Relaxed structures from a DFT study of these cases:
- Sn on In's site with added H near the interface of amorphous HfO2 on amorphous In3GaZn2O8
- Sn on In's site near the interface of amorphous HfO2 on amorphous In3GaZn2O8

They can include metastable forms and reference structures, such as a clean host or a free molecule. Learned potentials proposed many of the starting structures, and made any amorphous part.

A periodic cell (Ga10HHf40In29O160SnZn20), relaxed in r2SCAN:
261
Lattice="11 0 0 0 11 0 0 0 26.6804" pbc="T T T"
O 4.353 5.725 0.329
In 1.728 9.256 0.275
O 5.067 10.999 0.517
Ga 0.845 4.08 0.741
O 3.473 8.251 0.728
In 9.628 1.833 0.944
O 10.518 5.392 0.906
Zn 5.054 1.873 1.071
O 0.405 7.783 1.13
O 6.993 5.297 1.425
Zn 6.908 7.393 1.431
O 7.43 9.636 1.476
O 8.859 7.334 1.588
In 9.631 9.385 1.794
O 0.579 2.618 1.908
O 0.721 10.197 1.927
In 1.863 0.952 2.04
O 1.941 5.033 2.002
In 4.853 9.498 1.961
In 3.662 6.489 2.104
Zn 7.23 0.412 2.236
In 8.881 5.258 2.316
O 3.564 2.16 2.409
Ga 0.737 6.451 2.404
O 9.251 0.401 2.466
O 6.415 2.264 2.488
Zn 5.928 4.112 2.469
O 9.137 3.195 2.736
O 5.381 7.602 2.764
O 3.138 10.403 2.967
Zn 3.025 3.785 3.321
O 2.127 7.319 3.299
O 4.59 5.01 3.472
O 5.804 10.705 3.517
O 10.52 5.886 3.662
In 1.567 9.225 3.749
Zn 4.283 0.872 3.807
Zn 7.762 2.397 3.926
O 10.285 9.078 3.885
In 10.983 3.418 3.955
O 0.722 1.293 4.219
O 7.895 5.628 4.202
In 9.988 0.126 4.505
In 5.761 6.575 4.661
In 9.243 7.368 4.654
O 1.857 3.869 4.843
O 8.044 0.676 4.911
O 7.278 8.077 4.886
In 6.644 9.941 5.294
O 3.554 1.397 5.454
O 7.053 3.068 5.615
O 9.788 3.657 5.625
O 3.86 6.891 5.739
Ga 8.076 4.63 5.798
O 1.868 9.17 5.808
In 1.579 1.373 6.187
In 2.604 5.254 6.234
O 6.293 5.433 6.306
O 4.739 9.717 6.327
O 10.746 0.109 6.494
O 9.896 8.005 6.513
Ga 3.396 8.446 6.592
Zn 5.478 3.555 6.821
Ga 4.276 0.437 6.875
In 7.651 1.444 6.917
Zn 0.32 9.227 6.973
O 7.447 10.381 7.153
O 5.592 1.58 7.401
O 8.783 5.378 7.376
O 0.977 5.596 7.425
O 3.802 4.179 7.487
In 10.531 4.035 7.658
O 2.713 0.393 7.813
O 0.864 2.368 7.909
Ga 9.105 7.132 7.878
O 9.078 2.336 8.07
Zn 6.525 5.944 8.114
O 2.958 8.118 8.411
In 10.344 0.609 8.534
O 7.498 7.585 8.674
O 6.373 3.987 8.764
O 0.552 9.763 8.867
Zn 1.335 6.751 8.966
In 7.011 9.704 9.042
O 10.345 7.05 9.234
Zn 5.472 1.376 9.421
Zn 2.054 2.089 9.415
In 2.653 10.024 9.434
In 4.346 4.423 9.528
O 9.053 10.046 9.527
O 4.974 10.458 9.504
O 5.375 6.315 9.687
O 7.323 1.184 9.788
In 8.032 3.293 9.805
O 10.038 4.267 9.781
O 3.975 2.438 9.874
O 2.662 5.713 10.105
Ga 10.427 8.817 10.224
O 10.513 1.263 10.479
In 3.826 7.388 10.456
O 2.272 0.569 10.771
Ga 9.761 5.923 10.756
O 1.092 7.915 10.842
In 6.967 7.033 10.995
O 6.585 9.081 11.081
O 1.669 3.124 11.2
O 7.97 5.21 11.15
In 8.67 0.478 11.262
O 9.049 7.631 11.283
O 3.536 9.16 11.32
Ga 5.125 10.164 11.51
In 10.645 3.063 11.599
O 8.58 2.654 11.822
Zn 0.756 0.281 11.913
In 3.54 2.006 11.937
O 10.328 9.904 11.866
O 4.029 4.164 12.022
In 2.036 5.029 12.018
O 5.361 0.915 12.214
O 10.849 5.321 12.161
O 5.247 6.835 12.403
Sn 1.435 8.616 12.76
Zn 8.13 4.212 12.915
In 8.962 8.799 13.036
O 7.872 10.69 13.01
O 10.889 1.481 13.226
Ga 5.016 5.17 13.166
O 2.205 6.678 13.422
O 2.637 1.157 13.646
O 5.043 9.85 13.598
O 6.436 4.187 13.741
O 1.26 4.109 13.909
O 10.684 7.767 13.866
Zn 5.736 8.05 13.911
O 7.602 7.641 14.009
Hf 6.276 0.394 14.176
Hf 0.046 5.819 14.342
Zn 3.211 10.392 14.331
O 9.345 4.603 14.38
Hf 1.254 2.315 14.61
Zn 9.773 0.765 14.722
O 4.313 5.293 14.904
H 10.939 9.501 14.864
O 2.298 8.746 15.047
O 5.226 1.98 15.062
O 8.027 0.455 15.396
Hf 3.126 6.946 15.413
O 0.076 10.307 15.394
Zn 8.238 6.756 15.552
O 10.537 2.341 15.72
Hf 5.841 3.936 15.711
O 4.915 7.927 15.685
O 1.477 5.904 15.937
O 5.706 10.733 16.11
O 2.475 2.56 16.206
O 9.999 6.035 16.215
O 7.551 2.867 16.318
O 2.906 10.932 16.292
Hf 9.33 3.896 16.381
O 6.912 5.505 16.372
Hf 4.316 1.278 16.799
Hf 1.462 9.583 16.827
O 7.651 7.98 17.04
Hf 5.798 8.942 17.186
Hf 7.794 0.976 17.312
O 4.722 3.428 17.32
O 2.512 7.813 17.461
O 10.8 8.273 17.493
O 0.116 4.144 17.602
Hf 0.592 6.396 17.724
O 9.458 10.72 17.703
Hf 1.995 3.341 17.945
O 8.646 4.685 18.157
O 5.934 1.291 18.268
O 9.228 2.109 18.262
Hf 7.076 6.035 18.342
O 5.318 7.402 18.444
Hf 9.016 8.838 18.364
O 4.456 9.901 18.514
O 7.194 10.053 18.501
O 1.286 10.652 18.555
O 3.351 1.916 18.664
O 2.162 5.181 18.767
O 0.866 2.14 19.126
Hf 10.461 0.575 19.271
Hf 5.244 3.009 19.421
Hf 10.015 3.691 19.44
O 5.997 4.82 19.352
Hf 3.616 8.144 19.409
O 10.658 5.869 19.547
O 8.338 7.205 19.498
O 1.478 7.723 19.833
O 9.982 9.509 20.041
Hf 5.891 10.707 20.023
Hf 2.495 0.681 20.088
O 6.826 2.418 20.485
O 4.51 1.045 20.711
O 9.797 1.957 20.728
O 8.672 4.521 20.712
Hf 1.516 5.784 20.689
O 3.63 6.559 20.671
O 2.722 9.726 20.77
O 5.087 9.046 20.917
O 0.629 0.204 21.038
O 4.301 3.69 21.136
O 0.461 3.993 21.056
Hf 9.281 6.354 21.162
Hf 0.697 9.092 21.224
O 7.32 10.661 21.38
O 2.295 1.942 21.714
O 0.084 6.971 21.929
Hf 7.483 3.463 21.982
Hf 0.309 2.15 22.093
O 8.015 7.623 22.101
Hf 4.408 5.486 22.223
O 6.419 5.192 22.391
Hf 4.145 2.148 22.643
O 2.265 5.635 22.564
Hf 3.906 9.141 22.6
Hf 8.199 9.538 22.668
O 1.961 8.568 22.845
O 10.213 9.399 22.818
O 4.197 0.037 23.117
O 8.86 5.37 23.086
O 6.188 2.352 23.248
O 8.891 2.614 23.281
O 4.807 7.367 23.282
O 4.035 4.044 23.622
O 0.602 0.67 23.742
O 0.438 3.248 23.824
Hf 7.257 6.588 23.808
Hf 1.347 6.871 23.844
O 7.268 8.654 24.27
O 8.611 10.928 24.261
Hf 9.728 4.2 24.543
O 3.209 1.834 24.558
Hf 7.514 1.709 24.689
Hf 10.502 10.247 24.704
O 6.13 0.188 24.927
O 10.929 5.903 24.915
O 3.75 9.199 24.863
O 5.755 5.782 24.997
O 2.803 6.301 25.069
Hf 4.124 0.122 25.265
Hf 1.18 1.884 25.283
O 0.583 8.5 25.254
O 8.054 3.506 25.507
O 8.4 6.272 25.499
Hf 3.868 4.303 25.592
Hf 4.487 7.375 25.59
Hf 7.278 9.885 26.08
O 10.845 0.558 26.22
O 10.606 3.12 26.198
O 9.287 9.146 26.22
O 5.304 3.122 26.324
O 2.177 3.508 26.283
Zn 6.758 4.681 26.305
Hf 10.032 7.112 26.355
O 2.387 0.311 26.518
O 6.04 8.282 26.564
O 7.921 0.957 26.654

A periodic cell (Ga10HHf40In29O160SnZn20, charge +1, net moment 1 μB), relaxed in r2SCAN:
261
Lattice="11 0 0 0 11 0 0 0 26.6804" pbc="T T T"
In 1.727 9.252 0.25
O 4.363 5.75 0.316
O 5.074 0.015 0.503
Ga 0.842 4.083 0.727
O 3.479 8.269 0.711
In 9.634 1.832 0.93
O 10.51 5.391 0.891
Zn 5.063 1.877 1.073
O 0.413 7.783 1.117
O 7.009 5.305 1.408
Zn 6.909 7.389 1.403
O 7.415 9.661 1.469
O 8.857 7.346 1.579
In 9.615 9.392 1.772
O 0.598 2.61 1.903
O 1.948 5.064 1.95
In 4.861 9.516 1.943
O 0.7 10.213 1.888
In 1.889 0.949 1.963
In 3.651 6.519 2.085
Zn 7.216 0.422 2.266
In 8.888 5.258 2.314
O 3.575 2.151 2.42
Zn 5.914 4.127 2.423
Ga 0.734 6.453 2.396
O 9.237 0.406 2.453
O 6.434 2.284 2.469
O 9.153 3.195 2.728
O 5.383 7.618 2.736
O 3.123 10.407 2.931
Zn 3.023 3.807 3.249
O 2.113 7.334 3.301
O 4.592 5.031 3.442
O 5.768 10.718 3.53
O 10.506 5.914 3.646
In 1.527 9.246 3.687
Zn 4.221 0.856 3.847
Zn 7.749 2.457 3.916
O 10.261 9.084 3.877
In 10.995 3.366 3.956
O 7.889 5.624 4.213
O 0.688 1.26 4.262
In 9.935 0.123 4.483
In 5.752 6.597 4.617
In 9.221 7.373 4.618
O 1.845 3.961 4.735
O 7.991 0.696 4.88
O 7.273 8.102 4.856
In 6.613 9.943 5.296
O 3.505 1.3 5.528
O 7.004 3.115 5.614
O 9.764 3.659 5.594
O 3.82 6.941 5.673
Ga 8.058 4.652 5.826
O 1.819 9.349 5.76
In 2.569 5.294 6.143
In 1.54 1.034 6.215
O 6.301 5.536 6.307
O 4.749 9.692 6.384
O 9.882 7.84 6.533
Ga 3.319 8.489 6.523
O 10.613 10.994 6.502
Zn 5.442 3.607 6.813
In 7.608 1.447 6.85
Ga 4.285 0.405 6.965
Zn 0.252 9.131 6.953
O 7.45 10.381 7.173
O 5.58 1.608 7.42
O 3.763 4.255 7.439
O 0.968 5.505 7.418
O 8.77 5.192 7.503
In 10.595 3.914 7.589
O 2.728 0.259 7.918
O 0.828 2.192 7.886
Ga 9.121 6.954 7.91
O 9.053 2.305 8.001
Zn 6.204 6.121 8.091
O 2.752 8.085 8.25
In 10.251 0.571 8.533
O 6.223 4.16 8.703
O 7.509 7.488 8.694
Zn 1.412 6.69 8.915
O 0.405 9.726 8.862
In 6.979 9.557 9.008
Zn 2.107 1.935 9.322
O 10.388 6.997 9.27
Zn 5.478 1.429 9.438
In 8.008 3.567 9.515
In 4.218 4.469 9.497
In 2.541 9.788 9.501
O 5.127 10.501 9.531
O 8.929 10.083 9.682
O 10.036 4.209 9.799
O 5.197 6.44 9.778
O 7.275 1.671 9.946
O 3.941 2.455 9.863
O 2.571 5.666 10.212
Ga 10.39 8.782 10.229
O 10.352 1.223 10.494
O 2.252 0.462 10.715
Ga 9.788 5.89 10.78
O 1.221 8.007 10.816
In 6.934 6.978 10.967
O 7.971 5.152 11.128
In 3.697 7.194 11.082
O 6.606 9.01 11.119
In 8.454 0.613 11.223
O 1.629 2.997 11.155
O 9.058 7.597 11.285
O 3.583 9.181 11.36
Ga 5.175 10.144 11.487
In 10.6 3.014 11.585
Zn 0.698 0.302 11.776
In 3.492 1.924 11.914
O 10.575 9.705 11.98
O 3.99 4.093 12.085
In 1.982 4.817 12.108
O 5.363 0.898 12.208
O 10.825 5.236 12.187
O 8.672 2.518 12.404
O 5.319 6.747 12.512
Sn 1.267 8.479 12.826
Zn 8.02 4.265 12.923
In 8.968 8.813 13.027
O 7.884 10.668 12.95
O 10.974 1.444 13.131
O 2.462 6.691 13.191
Ga 4.945 5.086 13.254
O 2.635 1.058 13.636
O 5.119 9.837 13.623
O 6.369 4.124 13.813
O 10.697 7.571 13.789
Zn 5.809 8.053 13.95
O 1.188 3.968 13.977
O 7.656 7.656 14.028
Zn 9.262 1.583 14.092
Hf 6.286 0.43 14.167
Zn 3.319 10.371 14.312
O 9.15 4.746 14.44
Hf 10.973 5.646 14.383
Hf 1.153 2.053 14.703
O 2.186 8.768 14.81
O 4.275 5.306 14.984
O 5.198 1.961 15.115
O 8.063 0.647 15.248
Hf 3.142 6.996 15.37
O 10.325 2.494 15.55
Zn 8.259 6.711 15.539
O 0.507 -0.001 15.603
O 4.903 7.981 15.678
Hf 5.796 3.926 15.79
O 1.481 5.954 15.843
H 10.623 0.121 15.994
O 5.908 10.761 16.143
O 2.443 2.367 16.242
O 10.014 6.02 16.277
O 3.158 10.716 16.29
O 7.475 2.886 16.405
O 6.932 5.486 16.402
Hf 9.239 3.953 16.451
Hf 1.519 9.639 16.825
Hf 4.352 1.22 16.851
O 7.673 7.979 17.017
Hf 7.815 0.957 17.229
Hf 5.842 8.958 17.188
O 2.577 7.83 17.338
O 4.607 3.45 17.353
O 10.866 8.312 17.406
O 0.154 4.113 17.566
O 9.524 10.717 17.571
Hf 0.647 6.405 17.684
Hf 2.062 3.325 17.922
O 9.255 2.095 18.223
O 8.65 4.691 18.236
O 5.974 1.307 18.272
Hf 9.066 8.841 18.309
Hf 7.086 6.061 18.363
O 5.363 7.417 18.447
O 4.53 9.924 18.516
O 7.271 10.068 18.496
O 1.352 10.643 18.542
O 3.386 1.879 18.683
O 2.194 5.202 18.713
O 0.91 2.131 19.1
Hf 10.493 0.583 19.227
O 6.01 4.824 19.342
Hf 5.261 3.011 19.441
Hf 10.072 3.685 19.429
Hf 3.671 8.163 19.419
O 10.701 5.879 19.507
O 8.388 7.228 19.475
O 1.53 7.738 19.764
O 10.032 9.537 19.964
Hf 5.944 10.736 20.019
Hf 2.529 0.684 20.113
O 6.852 2.432 20.488
Hf 1.554 5.79 20.648
O 4.55 1.052 20.725
O 9.838 1.95 20.688
O 8.745 4.508 20.735
O 3.664 6.569 20.655
O 2.754 9.726 20.761
O 5.117 9.06 20.906
O 0.651 0.205 21.012
O 0.515 3.991 21.021
O 4.311 3.698 21.134
Hf 9.314 6.359 21.142
Hf 0.726 9.095 21.191
O 7.362 10.675 21.376
O 2.316 1.942 21.723
O 0.119 6.988 21.877
Hf 7.509 3.481 21.98
Hf 0.327 2.15 22.082
O 8.04 7.621 22.078
Hf 4.425 5.497 22.228
O 6.437 5.204 22.374
O 2.281 5.645 22.536
Hf 3.927 9.15 22.597
Hf 4.172 2.159 22.651
Hf 8.222 9.533 22.656
O 1.979 8.573 22.82
O 10.238 9.404 22.779
O 4.213 0.047 23.111
O 8.884 5.385 23.08
O 6.211 2.364 23.242
O 8.927 2.616 23.256
O 4.822 7.376 23.268
O 4.052 4.054 23.623
O 0.62 0.676 23.717
O 0.46 3.258 23.808
Hf 7.279 6.594 23.797
Hf 1.365 6.875 23.824
O 8.635 10.925 24.238
O 7.289 8.655 24.257
Hf 9.746 4.208 24.53
O 3.23 1.842 24.556
Hf 7.546 1.704 24.665
Hf 10.523 10.252 24.68
O 3.76 9.206 24.847
O 6.149 0.193 24.911
O 10.947 5.911 24.899
O 5.771 5.793 24.982
O 2.817 6.308 25.047
O 0.593 8.504 25.23
Hf 4.142 0.127 25.256
Hf 1.193 1.895 25.262
O 8.064 3.51 25.474
O 8.413 6.272 25.491
Hf 3.873 4.318 25.594
Hf 4.503 7.384 25.577
Hf 7.293 9.896 26.069
O 10.859 0.566 26.191
O 10.616 3.122 26.186
O 9.299 9.154 26.209
O 5.305 3.154 26.35
O 2.186 3.506 26.28
Zn 6.777 4.684 26.286
Hf 10.041 7.113 26.344
O 2.396 0.311 26.502
O 6.051 8.296 26.546
O 7.944 0.961 26.622

A periodic cell (Ga10HHf40In29O160SnZn20, charge +2), relaxed in r2SCAN:
261
Lattice="11 0 0 0 11 0 0 0 26.6804" pbc="T T T"
O 4.36 5.752 0.315
In 1.728 9.253 0.259
O 5.077 0.019 0.515
Ga 0.837 4.084 0.734
O 3.483 8.269 0.716
In 9.634 1.83 0.939
O 10.509 5.394 0.898
Zn 5.063 1.886 1.069
O 0.418 7.782 1.123
O 7.003 5.304 1.412
Zn 6.912 7.392 1.406
O 7.42 9.658 1.47
O 8.86 7.347 1.586
In 9.617 9.395 1.782
O 0.588 2.609 1.907
O 0.7 10.211 1.902
In 1.886 0.948 1.962
O 1.945 5.058 1.964
In 4.862 9.513 1.952
In 3.654 6.515 2.088
Zn 7.209 0.418 2.256
In 8.883 5.259 2.313
O 3.567 2.158 2.405
Zn 5.917 4.124 2.434
Ga 0.735 6.453 2.403
O 9.227 0.408 2.474
O 6.412 2.273 2.498
O 9.137 3.194 2.738
O 5.387 7.615 2.745
O 3.125 10.41 2.936
Zn 3.016 3.804 3.256
O 2.119 7.328 3.31
O 4.589 5.026 3.453
O 5.78 10.707 3.544
O 10.509 5.903 3.654
In 1.54 9.243 3.702
Zn 4.247 0.872 3.811
Zn 7.747 2.426 3.928
In 10.98 3.381 3.95
O 10.268 9.081 3.889
O 7.889 5.626 4.215
O 0.667 1.273 4.266
In 9.936 0.114 4.499
In 5.757 6.59 4.621
In 9.229 7.37 4.627
O 1.839 3.927 4.756
O 7.995 0.674 4.928
O 7.278 8.09 4.901
In 6.622 9.936 5.319
O 3.495 1.335 5.476
O 7.013 3.097 5.628
O 9.764 3.659 5.606
O 3.833 6.92 5.703
Ga 8.06 4.644 5.821
O 1.83 9.293 5.78
In 2.573 5.278 6.14
In 1.529 1.135 6.201
O 6.298 5.515 6.308
O 4.742 9.696 6.385
O 10.64 0.005 6.523
O 9.886 7.869 6.541
Ga 3.334 8.469 6.542
Zn 5.444 3.598 6.79
Ga 4.261 0.423 6.888
In 7.602 1.44 6.888
Zn 0.271 9.145 6.964
O 7.429 10.373 7.233
O 5.562 1.585 7.42
O 3.759 4.212 7.428
O 0.978 5.516 7.422
O 8.766 5.215 7.493
In 10.581 3.937 7.595
O 2.721 0.314 7.876
O 0.82 2.226 7.901
Ga 9.122 6.975 7.905
O 9.057 2.298 8.025
Zn 6.269 6.106 8.089
O 2.814 8.091 8.309
In 10.274 0.567 8.546
O 6.247 4.143 8.696
O 7.525 7.497 8.73
Zn 1.427 6.689 8.914
O 0.447 9.721 8.9
In 6.957 9.558 9.054
Zn 2.117 1.974 9.316
O 10.381 6.986 9.268
Zn 5.425 1.356 9.42
In 7.999 3.526 9.541
In 4.251 4.458 9.467
In 2.634 9.857 9.456
O 4.987 10.433 9.597
O 10.017 4.202 9.802
O 5.252 6.421 9.775
O 8.953 10.044 9.751
O 7.24 1.597 9.894
O 3.953 2.458 9.871
O 2.616 5.657 10.187
Ga 10.422 8.765 10.238
O 10.337 1.199 10.511
O 2.283 0.472 10.703
Ga 9.798 5.895 10.776
O 1.175 7.882 10.822
In 6.972 6.995 11
In 3.758 7.204 11.002
O 1.612 2.977 11.127
O 7.989 5.174 11.141
O 6.528 9.004 11.114
In 8.42 0.612 11.224
O 9.116 7.642 11.324
O 3.434 9.143 11.517
In 10.58 3.014 11.577
Ga 5.092 10.112 11.566
Zn 0.73 0.358 11.766
In 3.512 1.935 11.917
O 3.991 4.078 12.093
In 1.987 4.791 12.06
O 10.835 9.657 12.132
O 5.369 0.887 12.219
O 10.832 5.222 12.176
O 8.627 2.519 12.366
O 5.322 6.75 12.509
Sn 1.285 8.292 12.765
Zn 7.992 4.267 12.927
O 7.955 10.638 12.963
O 10.945 1.466 13.117
In 9.068 8.825 13.09
O 2.472 6.614 13.155
Ga 4.93 5.093 13.255
O 2.603 1.024 13.59
O 5.157 9.828 13.613
O 6.345 4.122 13.82
O 10.727 7.512 13.81
O 1.202 3.928 13.948
O 7.696 7.646 14.008
Zn 5.846 8.038 13.961
Zn 9.247 1.605 14.081
Hf 6.302 0.441 14.182
Zn 3.369 10.396 14.308
O 9.145 4.687 14.434
Hf 10.97 5.572 14.376
O 2.204 8.804 14.505
Hf 1.144 2.03 14.695
O 4.259 5.327 14.984
O 5.182 1.948 15.116
O 8.061 0.665 15.251
Hf 3.123 7.01 15.303
O 10.33 2.481 15.55
Zn 8.259 6.711 15.549
O 0.474 10.966 15.564
O 4.875 7.998 15.653
Hf 5.777 3.929 15.801
O 1.483 5.932 15.797
H 10.595 0.111 15.96
O 5.894 10.753 16.125
O 2.429 2.328 16.237
O 10.01 6.001 16.252
O 3.132 10.675 16.259
O 7.453 2.892 16.411
O 6.91 5.496 16.394
Hf 9.232 3.936 16.459
Hf 4.327 1.196 16.854
Hf 1.466 9.669 16.858
O 7.661 7.987 17.009
Hf 7.809 0.968 17.24
O 2.498 7.859 17.195
Hf 5.825 8.955 17.179
O 4.563 3.445 17.342
O 10.831 8.314 17.396
O 0.159 4.116 17.55
Hf 0.647 6.409 17.643
O 9.519 10.734 17.581
Hf 2.07 3.33 17.906
O 9.245 2.121 18.213
O 8.652 4.715 18.224
O 5.96 1.311 18.263
Hf 9.049 8.852 18.32
Hf 7.082 6.066 18.358
O 5.345 7.427 18.438
O 4.521 9.943 18.5
O 7.258 10.08 18.486
O 1.333 10.656 18.544
O 3.375 1.869 18.678
O 2.194 5.218 18.685
O 0.907 2.147 19.096
Hf 10.478 0.609 19.24
O 6 4.82 19.313
Hf 5.248 3.015 19.442
Hf 10.082 3.714 19.426
O 10.711 5.905 19.483
O 8.374 7.24 19.474
Hf 3.705 8.194 19.473
O 1.57 7.771 19.743
O 10.031 9.548 19.964
Hf 5.939 10.758 20.016
Hf 2.517 0.714 20.137
O 6.846 2.429 20.477
Hf 1.563 5.813 20.627
O 4.541 1.064 20.729
O 9.827 1.982 20.685
O 8.737 4.528 20.718
O 3.679 6.567 20.651
O 2.747 9.762 20.78
O 5.098 9.068 20.898
O 0.634 0.228 21.015
O 0.513 4.017 21.014
O 4.315 3.707 21.136
Hf 9.318 6.374 21.138
Hf 0.727 9.11 21.193
O 7.351 10.669 21.371
O 2.307 1.965 21.738
O 0.131 7.013 21.849
Hf 7.517 3.481 21.969
Hf 0.312 2.175 22.095
O 8.043 7.629 22.077
Hf 4.429 5.507 22.24
O 6.444 5.204 22.373
O 2.28 5.659 22.521
Hf 3.918 9.168 22.624
Hf 4.173 2.173 22.663
Hf 8.224 9.54 22.66
O 1.978 8.586 22.826
O 10.24 9.413 22.78
O 4.213 0.064 23.12
O 8.9 5.396 23.069
O 6.217 2.369 23.235
O 8.936 2.626 23.251
O 4.821 7.39 23.264
O 4.052 4.063 23.626
O 0.612 0.692 23.719
O 0.462 3.277 23.814
Hf 7.29 6.595 23.796
Hf 1.369 6.878 23.823
O 8.636 10.931 24.241
O 7.299 8.655 24.26
Hf 9.742 4.225 24.538
O 3.233 1.856 24.569
Hf 7.548 1.709 24.665
Hf 10.526 10.258 24.685
O 6.151 0.2 24.918
O 10.954 5.92 24.903
O 3.766 9.216 24.851
O 5.776 5.804 24.979
O 2.821 6.313 25.04
O 0.598 8.51 25.234
Hf 4.144 0.139 25.269
Hf 1.188 1.904 25.266
O 8.057 3.516 25.468
O 8.426 6.259 25.487
Hf 3.866 4.319 25.598
Hf 4.507 7.388 25.581
Hf 7.297 9.898 26.071
O 10.861 0.569 26.198
O 10.609 3.125 26.189
O 9.303 9.156 26.213
O 5.306 3.159 26.349
O 2.18 3.513 26.287
Zn 6.772 4.689 26.287
Hf 10.047 7.119 26.349
O 2.396 0.313 26.507
O 6.055 8.298 26.548
O 7.943 0.967 26.63
